Relaxed structures: Pm-3m TmIn3(100) on Fm-3m Cu(100)

4 cells of TmIn3(100) on 13 of Cu(100), with [001] along [015]; the film is strained by −0.1% and −0.1% in the plane and +0.2% along its normal. The learned potential PET-MAD placed the film on the substrate, for up to three pairs of terminations. DFT then relaxed up to 6 Å on each side of the interface, with the rest of the substrate held and the rest of the film rigid, and the same atoms of each slab alone.

The interface (91 Cu, 36 In and 12 Tm atoms), relaxed in r2SCAN+rVV10:
139
Lattice="-7.5718 -5.0479 0 5.0479 -7.5718 0 0 0 38.4" pbc="T T F"
Cu -2.524 -10.097 6.933
Cu 0 -10.097 6.933
Cu -5.048 -7.573 6.933
Cu -2.524 -7.573 6.933
Cu 0 -7.573 6.933
Cu 2.524 -7.573 6.933
Cu -5.048 -5.049 6.933
Cu -2.524 -5.049 6.933
Cu 0 -5.049 6.933
Cu 2.524 -5.049 6.933
Cu -2.524 -2.525 6.933
Cu 0 -2.525 6.933
Cu 0 -0.001 6.933
Cu -1.263 -11.359 8.651
Cu -3.787 -8.835 8.651
Cu -1.263 -8.835 8.651
Cu 1.261 -8.835 8.651
Cu -6.31 -6.311 8.651
Cu -3.787 -6.311 8.651
Cu -1.263 -6.311 8.651
Cu 1.261 -6.311 8.651
Cu 3.785 -6.311 8.651
Cu -3.787 -3.787 8.651
Cu -1.263 -3.787 8.651
Cu 1.261 -3.787 8.651
Cu -1.263 -1.263 8.651
Cu -2.523 -10.095 10.429
Cu 0.001 -10.095 10.429
Cu -5.047 -7.571 10.429
Cu -2.523 -7.571 10.429
Cu 0.001 -7.571 10.429
Cu 2.525 -7.571 10.429
Cu -7.571 -5.047 10.429
Cu -5.047 -5.047 10.429
Cu -2.523 -5.047 10.429
Cu 0.001 -5.047 10.429
Cu 2.525 -5.047 10.429
Cu -2.523 -2.523 10.429
Cu 0.001 -2.523 10.429
Cu -1.262 -11.358 12.183
Cu -3.786 -8.834 12.183
Cu -1.262 -8.834 12.183
Cu 1.262 -8.834 12.183
Cu -6.31 -6.31 12.183
Cu -3.786 -6.31 12.183
Cu -1.262 -6.31 12.183
Cu 1.262 -6.31 12.183
Cu 3.786 -6.31 12.183
Cu -3.786 -3.786 12.183
Cu -1.262 -3.786 12.183
Cu 1.262 -3.786 12.183
Cu -1.262 -1.262 12.183
Cu -2.531 -5.084 13.948
Cu 0.032 -5.064 13.94
Cu -2.548 -2.513 13.935
Cu 0.024 -2.499 13.947
Cu -2.519 -12.58 13.965
Cu -2.531 -10.091 14.003
Cu -0.044 -10.11 13.971
Cu -5.019 -7.572 13.968
Cu -2.528 -7.611 13.978
Cu -0.016 -7.586 13.955
Cu 2.524 -7.544 13.956
Cu -5.069 -5.062 13.958
Cu 2.559 -5.031 13.979
Cu -1.245 -3.792 15.592
Cu 1.203 -8.829 15.689
Cu -1.252 -6.357 15.71
Cu -6.305 -6.29 15.745
Cu 1.297 -6.306 15.727
Cu -3.826 -3.833 15.664
Cu 1.312 -3.754 15.7
Cu -1.265 -1.208 15.663
Cu -1.292 -11.365 15.841
Cu -1.286 -8.87 15.814
Cu -3.771 -6.346 15.752
Cu 3.787 -6.269 15.804
Cu -3.761 -8.829 15.892
Cu -2.532 -2.549 17.228
Cu 0.011 -5.003 17.323
Cu -2.419 -4.98 17.429
Cu -0.109 -2.539 17.418
Cu 0.035 -7.551 17.52
Cu 2.469 -7.65 17.506
Cu -4.971 -5.089 17.526
Cu 0.09 -10.189 17.585
Cu -5.123 -7.528 17.584
Cu -2.47 -7.486 17.641
Cu 2.45 -5.001 17.641
Cu -0.06 -0.069 17.56
Cu -2.517 -10.123 17.761
In -0.747 -8.911 19.687
In 3.258 -6.487 19.692
Tm -0.004 -5.851 19.839
In -3.247 -5.289 19.793
In 0.688 -2.675 19.809
Tm -2.546 -2.032 19.8
Tm -3.836 -8.439 19.901
Tm -6.279 -4.482 19.885
In 1.257 -7.728 22.037
In -1.285 -3.944 22.028
In -0.634 -0.783 22.047
In -2.534 -10.252 22.108
In -1.911 -7.107 22.07
In -5.062 -6.464 22.091
In 1.87 -4.601 22.089
In -4.415 -3.279 22.068
In -0.634 -8.987 24.345
Tm -3.802 -8.36 24.348
In 3.14 -6.475 24.346
Tm -0.021 -5.839 24.335
In -3.167 -5.196 24.338
Tm -6.318 -4.574 24.345
In 0.614 -2.688 24.336
Tm -2.526 -2.047 24.33
In -2.536 -10.253 26.605
In 1.25 -7.729 26.605
In -1.905 -7.098 26.605
In -5.059 -6.467 26.605
In 1.881 -4.574 26.605
In -1.274 -3.943 26.605
In -4.428 -3.312 26.605
In -0.643 -0.788 26.605
Tm -3.8 -8.363 28.879
Tm -0.014 -5.839 28.879
Tm -6.324 -4.577 28.879
Tm -2.538 -2.053 28.879
In -0.646 -8.992 29.01
In 3.14 -6.468 29.01
In -3.17 -5.206 29.01
In 0.616 -2.682 29.01
In -2.535 -10.255 31.365
In 1.251 -7.731 31.365
In -1.905 -7.101 31.363
In -5.059 -6.469 31.365
In 1.881 -4.577 31.363
In -1.273 -3.945 31.365
In -4.428 -3.316 31.363
In -0.642 -0.791 31.363

The strained slab of Pm-3m TmIn3(100) alone (36 In and 12 Tm atoms), relaxed in r2SCAN+rVV10:
48
Lattice="-7.5718 -5.0479 0 5.0479 -7.5718 0 0 0 25.6" pbc="T T F"
In -0.642 -8.997 7.038
In 3.144 -6.473 7.038
In -3.166 -5.211 7.038
In 0.62 -2.688 7.038
Tm -3.797 -8.366 7.237
Tm -0.011 -5.842 7.237
Tm -6.321 -4.58 7.237
Tm -2.535 -2.056 7.237
In -2.535 -10.259 9.379
In 1.251 -7.735 9.379
In -1.904 -7.104 9.379
In -5.059 -6.473 9.379
In 1.882 -4.58 9.379
In -1.273 -3.949 9.379
In -4.428 -3.318 9.379
In -0.642 -0.794 9.379
In -0.641 -8.997 11.688
Tm -3.796 -8.366 11.66
In 3.144 -6.473 11.688
Tm -0.01 -5.842 11.66
In -3.165 -5.212 11.688
Tm -6.32 -4.58 11.66
In 0.621 -2.688 11.688
Tm -2.534 -2.057 11.66
In -2.533 -10.259 13.935
In 1.253 -7.735 13.935
In -1.902 -7.104 13.935
In -5.057 -6.473 13.935
In 1.884 -4.58 13.935
In -1.271 -3.949 13.935
In -4.426 -3.318 13.935
In -0.64 -0.794 13.935
Tm -3.798 -8.369 16.209
Tm -0.012 -5.845 16.209
Tm -6.322 -4.583 16.209
Tm -2.536 -2.059 16.209
In -0.644 -8.998 16.339
In 3.142 -6.474 16.339
In -3.168 -5.212 16.339
In 0.618 -2.688 16.339
In -2.533 -10.261 18.694
In 1.253 -7.737 18.694
In -1.902 -7.108 18.692
In -5.057 -6.475 18.694
In 1.884 -4.584 18.692
In -1.271 -3.951 18.694
In -4.426 -3.322 18.692
In -0.64 -0.798 18.692

The interface (91 Cu, 36 In and 12 Tm atoms), relaxed in r2SCAN+rVV10:
139
Lattice="-7.5718 -5.0479 0 5.0479 -7.5718 0 0 0 38.4" pbc="T T F"
Cu -2.524 -10.097 6.981
Cu 0 -10.097 6.981
Cu -5.048 -7.573 6.981
Cu -2.524 -7.573 6.981
Cu 0 -7.573 6.981
Cu 2.524 -7.573 6.981
Cu -5.048 -5.049 6.981
Cu -2.524 -5.049 6.981
Cu 0 -5.049 6.981
Cu 2.524 -5.049 6.981
Cu -2.524 -2.525 6.981
Cu 0 -2.525 6.981
Cu 0 -0.001 6.981
Cu -1.263 -11.359 8.7
Cu -3.787 -8.835 8.7
Cu -1.263 -8.835 8.7
Cu 1.261 -8.835 8.7
Cu -6.31 -6.311 8.7
Cu -3.787 -6.311 8.7
Cu -1.263 -6.311 8.7
Cu 1.261 -6.311 8.7
Cu 3.785 -6.311 8.7
Cu -3.787 -3.787 8.7
Cu -1.263 -3.787 8.7
Cu 1.261 -3.787 8.7
Cu -1.263 -1.263 8.7
Cu -2.523 -10.095 10.477
Cu 0.001 -10.095 10.477
Cu -5.047 -7.571 10.477
Cu -2.523 -7.571 10.477
Cu 0.001 -7.571 10.477
Cu 2.525 -7.571 10.477
Cu -7.571 -5.047 10.477
Cu -5.047 -5.047 10.477
Cu -2.523 -5.047 10.477
Cu 0.001 -5.047 10.477
Cu 2.525 -5.047 10.477
Cu -2.523 -2.523 10.477
Cu 0.001 -2.523 10.477
Cu -1.262 -11.358 12.231
Cu -3.786 -8.834 12.231
Cu -1.262 -8.834 12.231
Cu 1.262 -8.834 12.231
Cu -6.31 -6.31 12.231
Cu -3.786 -6.31 12.231
Cu -1.262 -6.31 12.231
Cu 1.262 -6.31 12.231
Cu 3.786 -6.31 12.231
Cu -3.786 -3.786 12.231
Cu -1.262 -3.786 12.231
Cu 1.262 -3.786 12.231
Cu -1.262 -1.262 12.231
Cu -2.527 -12.589 14.026
Cu -2.533 -10.101 14.037
Cu -0.038 -10.09 14.012
Cu -5.038 -7.584 14.003
Cu -2.529 -7.61 14.016
Cu 0.005 -7.585 13.998
Cu 2.531 -7.548 14.007
Cu -5.075 -5.054 13.998
Cu -2.534 -5.07 13.983
Cu 0.034 -5.057 13.987
Cu 2.554 -5.05 14.032
Cu -2.542 -2.501 13.984
Cu 0.02 -2.495 13.987
Cu -1.247 -3.769 15.645
Cu -1.238 -6.343 15.699
Cu -3.829 -3.795 15.682
Cu -1.271 -1.221 15.737
Cu -1.279 -8.852 15.843
Cu 1.23 -8.815 15.769
Cu -3.801 -6.358 15.755
Cu -6.306 -6.285 15.793
Cu 1.304 -6.312 15.796
Cu 1.292 -3.77 15.75
Cu -1.289 -11.352 15.851
Cu -3.775 -8.856 15.87
Cu 3.795 -6.293 15.886
Cu -2.47 -5.039 17.324
Cu -0.026 -4.981 17.409
Cu -2.558 -2.599 17.372
Cu -0.085 -2.503 17.445
Cu -4.945 -5.062 17.547
Cu 0.035 -10.123 17.576
Cu 2.524 -7.666 17.612
Cu -5.101 -7.577 17.589
Cu -2.496 -7.497 17.593
Cu 0.004 -7.506 17.555
Cu 0.016 -0.028 17.643
Cu 2.463 -5.052 17.67
Cu -2.515 -10.07 17.787
In -0.575 -8.811 19.773
In -3.692 -8.372 19.768
In 3.481 -6.415 19.769
In 0.324 -5.832 19.771
In -3.026 -5.148 19.763
In -6.078 -4.319 19.768
In 0.885 -2.609 19.801
In -2.217 -1.9 19.77
In -1.691 -6.996 22.125
In 2.11 -4.499 22.145
Tm -1.047 -3.852 22.127
In -4.202 -3.192 22.109
In -0.388 -0.68 22.134
Tm -2.313 -10.145 22.196
Tm 1.49 -7.642 22.165
Tm -4.832 -6.367 22.164
In -0.407 -8.893 24.423
In -3.564 -8.252 24.425
In 3.371 -6.37 24.427
In 0.207 -5.743 24.411
In -2.941 -5.094 24.41
In -6.086 -4.473 24.423
In 0.849 -2.591 24.411
In -2.296 -1.954 24.41
Tm -2.305 -10.154 26.657
Tm 1.481 -7.63 26.657
In -1.674 -6.999 26.657
Tm -4.829 -6.368 26.657
In 2.112 -4.475 26.657
Tm -1.043 -3.844 26.657
In -4.198 -3.213 26.657
In -0.412 -0.689 26.657
In -0.414 -8.889 28.996
In -3.57 -8.258 28.994
In 3.372 -6.365 28.996
In 0.216 -5.734 28.994
In -2.938 -5.103 28.996
In -6.094 -4.472 28.994
In 0.848 -2.579 28.996
In -2.308 -1.948 28.994
Tm -2.308 -10.152 31.235
Tm 1.477 -7.628 31.235
Tm -4.832 -6.366 31.235
Tm -1.047 -3.842 31.235
In -1.678 -6.998 31.372
In 2.108 -4.474 31.372
In -4.202 -3.212 31.372
In -0.416 -0.688 31.372

The strained slab of Pm-3m TmIn3(100) alone (36 In and 12 Tm atoms), relaxed in r2SCAN+rVV10:
48
Lattice="-7.5718 -5.0479 0 5.0479 -7.5718 0 0 0 25.6" pbc="T T F"
In -0.415 -8.889 7.037
In -3.57 -8.257 7.037
In 3.37 -6.364 7.038
In 0.216 -5.733 7.036
In -2.939 -5.103 7.037
In -6.095 -4.471 7.037
In 0.846 -2.579 7.037
In -2.308 -1.948 7.037
In -1.678 -6.995 9.357
In 2.108 -4.471 9.358
In -4.202 -3.209 9.358
In -0.416 -0.686 9.358
Tm -2.309 -10.15 9.476
Tm 1.477 -7.626 9.475
Tm -4.832 -6.364 9.476
Tm -1.047 -3.84 9.476
In -0.415 -8.888 11.715
In -3.57 -8.257 11.715
In 3.371 -6.364 11.716
In 0.216 -5.733 11.716
In -2.939 -5.102 11.716
In -6.094 -4.471 11.716
In 0.847 -2.578 11.716
In -2.308 -1.947 11.716
Tm -2.308 -10.15 13.979
Tm 1.478 -7.626 13.979
In -1.677 -6.995 13.979
Tm -4.831 -6.364 13.979
In 2.109 -4.471 13.979
Tm -1.046 -3.84 13.979
In -4.2 -3.209 13.979
In -0.415 -0.685 13.979
In -0.416 -8.885 16.317
In -3.572 -8.254 16.316
In 3.37 -6.361 16.317
In 0.213 -5.73 16.316
In -2.94 -5.099 16.317
In -6.096 -4.468 16.316
In 0.846 -2.575 16.317
In -2.31 -1.944 16.316
Tm -2.311 -10.148 18.557
Tm 1.475 -7.624 18.557
Tm -4.835 -6.362 18.557
Tm -1.049 -3.838 18.557
In -1.681 -6.994 18.694
In 2.105 -4.47 18.694
In -4.205 -3.208 18.694
In -0.419 -0.684 18.694
